Relaxed surfaces of Mg3As2 (Fdd2)

Miller indices refer to the conventional cell with roughly a = 9.2 Å, b = 10.6 Å, c = 9.4 Å. A slab's termination, or an adsorbate's site, needn't be the most stable one. Unless it was free, the lattice is the bulk crystal's, which may come from another functional.

A (010) slab (12 As and 18 Mg atoms), relaxed in r2SCAN+rVV10 with the first 12 atoms held:
30
Lattice="6.5769 0 0 -0.1682 6.5748 0 0 0 29.7423" pbc="T T F"
Mg 3.675 2.496 12.002
Mg 3.591 5.784 12.45
As 5.458 4.127 13.311
Mg 0 0 13.549
As 2.422 1.013 13.786
Mg 0.719 2.837 14.647
Mg 4.007 2.837 15.095
As 5.711 1.013 15.956
Mg 3.288 0 16.194
As 2.17 4.127 16.431
Mg 0.302 5.784 17.292
Mg 0.386 2.496 17.74
As 2.564 0.818 7.793
Mg 1.395 2.99 8.25
As 5.824 4.255 8.406
Mg 4.271 2.336 8.98
Mg 3.958 5.84 9.185
Mg 0.717 6.219 9.406
As 2.388 4.227 10.615
As 5.535 0.842 11.016
Mg 6.471 3.441 10.956
As 2.246 0.842 18.726
Mg 3.183 3.441 18.786
As 5.676 4.227 19.128
Mg 4.006 6.219 20.336
Mg 0.67 5.84 20.558
Mg 0.983 2.336 20.762
As 2.536 4.255 21.336
Mg 4.684 2.99 21.493
As 5.852 0.818 21.949

A (011) slab (12 As and 18 Mg atoms), relaxed in r2SCAN+rVV10 with the first 10 atoms held:
30
Lattice="7.0829 0 0 0 9.1815 0 0 0 23.4121" pbc="T T F"
Mg 3.024 0.238 10.678
Mg 6.566 2.057 10.678
Mg 4.771 4.591 11.042
Mg 1.229 6.886 11.042
As 0.369 4.47 11.652
As 3.91 7.007 11.652
As 0.723 0.121 11.967
As 4.265 2.175 11.967
Mg 1.793 2.534 12.734
Mg 5.335 8.943 12.734
Mg 6.025 4.668 7.442
Mg 2.483 6.809 7.442
As 6.969 2.388 8.046
As 3.428 9.089 8.046
As 3.696 4.75 8.354
As 0.155 6.727 8.354
Mg 0.846 0.077 8.452
Mg 4.388 2.218 8.452
Mg 1.31 4.267 9.272
Mg 4.852 7.21 9.272
Mg 7.045 4.788 14.212
Mg 3.504 6.689 14.212
Mg 1.901 0.064 15.026
Mg 5.443 2.231 15.026
As 0.977 2.469 15.229
As 4.518 9.008 15.229
As 4.762 4.744 15.46
As 1.22 6.732 15.46
Mg 2.343 4.458 16.078
Mg 5.884 7.019 16.078

A (100) slab (12 As and 18 Mg atoms), relaxed in r2SCAN+rVV10:
30
Lattice="7.0829 0 0 -0.8195 7.0353 0 0 0 26.2733" pbc="T T F"
As 3.685 4.397 7.11
Mg 1.65 2.899 7.415
As 0.834 0.492 7.462
Mg 2.522 6.625 7.6
Mg 5.932 5.283 7.777
Mg 6.516 1.675 9.397
As 0.478 4.13 9.508
Mg 3.34 3.733 9.663
As 4.016 0.99 9.787
Mg 0.854 6.73 9.997
Mg 4.443 6.782 11.762
As 0.491 0.99 11.913
Mg 6.655 3.557 11.95
As 3.984 4.236 12.127
Mg 2.956 1.807 12.177
As 4.394 0.719 14.146
Mg 2.546 5.325 14.096
Mg 7.064 0.04 14.323
As 0.081 4.507 14.36
Mg 4.853 3.264 14.511
Mg 1.264 3.212 16.277
As 3.606 4.507 16.486
Mg 3.75 0.215 16.61
As 0.888 0.613 16.765
Mg 6.106 5.193 16.877
Mg 6.342 1.765 18.496
Mg 2.932 3.108 18.673
As 0.424 4.009 18.811
Mg 1.241 6.417 18.858
As 4.095 0.879 19.163

A (110) slab (24 As and 36 Mg atoms), relaxed in r2SCAN+rVV10 with the first 24 atoms held:
60
Lattice="9.4194 0 0 0 14.0087 0 0 0 24.7218" pbc="T T F"
Mg 4.709 2.022 10.627
Mg 2.355 5.524 10.627
Mg 4.709 9.027 10.627
Mg 2.355 12.529 10.627
Mg 7.954 4.2 11.461
Mg 7.954 11.205 11.461
Mg 0.889 1.01 11.821
Mg 0.889 8.015 11.821
As 1.028 3.627 12.114
As 1.028 10.631 12.114
As 3.383 0.283 12.296
As 3.383 7.287 12.296
As 8.092 6.771 12.425
As 8.092 13.775 12.425
As 5.738 3.426 12.607
As 5.738 10.431 12.607
Mg 5.599 6.043 12.901
Mg 5.599 13.047 12.901
Mg 3.244 2.853 13.261
Mg 3.244 9.857 13.261
Mg 7.064 1.529 14.095
Mg 0 5.031 14.095
Mg 7.064 8.533 14.095
Mg 0 12.035 14.095
Mg 0.717 5.409 7.915
Mg 3.134 1.395 8.143
Mg 6.11 9.705 8.053
Mg 3.155 8.255 8.237
As 2.934 4.055 8.43
Mg 5.484 4.697 8.391
As 5.663 1.053 8.459
As 5.508 7.34 8.618
As 8.009 4.236 8.804
As 7.803 11.396 8.823
Mg 5.366 12.561 8.773
As 3.513 10.755 8.854
As 0.847 7.657 9.072
As 1.028 0.325 9.165
Mg 0.746 10.278 9.287
Mg 7.921 0.001 9.538
Mg 0.741 2.868 9.503
Mg 7.851 6.778 9.71
Mg 3.013 5.712 14.572
Mg 3.304 0.666 14.963
Mg 5.62 10.972 15.243
Mg 5.601 3.99 15.382
As 5.617 6.66 15.594
As 5.541 13.571 15.736
As 3.171 3.256 15.756
As 8.069 3.374 15.782
Mg 0.826 9.181 15.826
As 8.072 10.388 15.803
As 3.249 10.075 15.961
As 1.049 6.651 16.054
As 1.012 13.689 16.074
Mg 0.855 2.248 16.18
Mg 7.977 5.856 16.507
Mg 7.951 12.867 16.519
Mg 3.496 7.684 16.655
Mg 3.154 12.432 16.74
